Relaxed structures from a DFT study of gaseous CoOBr; name: bromooxocobalt

They can include metastable forms and fragments. An ion may have rearranged or come apart. Learned potentials proposed many of the starting structures.

The neutral form of CoOBr (1 Br, 1 Co and 1 O atoms, quintet), relaxed in ωB97X-D3(BJ):
3
pbc="F F F"
Co -0.157 0.081 0.125
O -1.344 0.66 1.059
Br 1.501 -0.74 -1.185

The cation of CoOBr (1 Br, 1 Co and 1 O atoms, charge +1, quartet), relaxed in ωB97X-D3(BJ):
3
pbc="F F F"
Co 0.549 0.85 0.808
O -0.852 -0.038 0.178
Br 0.303 -0.812 -0.986

The anion of CoOBr (1 Br, 1 Co and 1 O atoms, charge -1, quartet), relaxed in ωB97X-D3(BJ):
3
pbc="F F F"
Co -0.177 0.093 0.107
O -1.473 0.775 0.89
Br 1.65 -0.868 -0.997
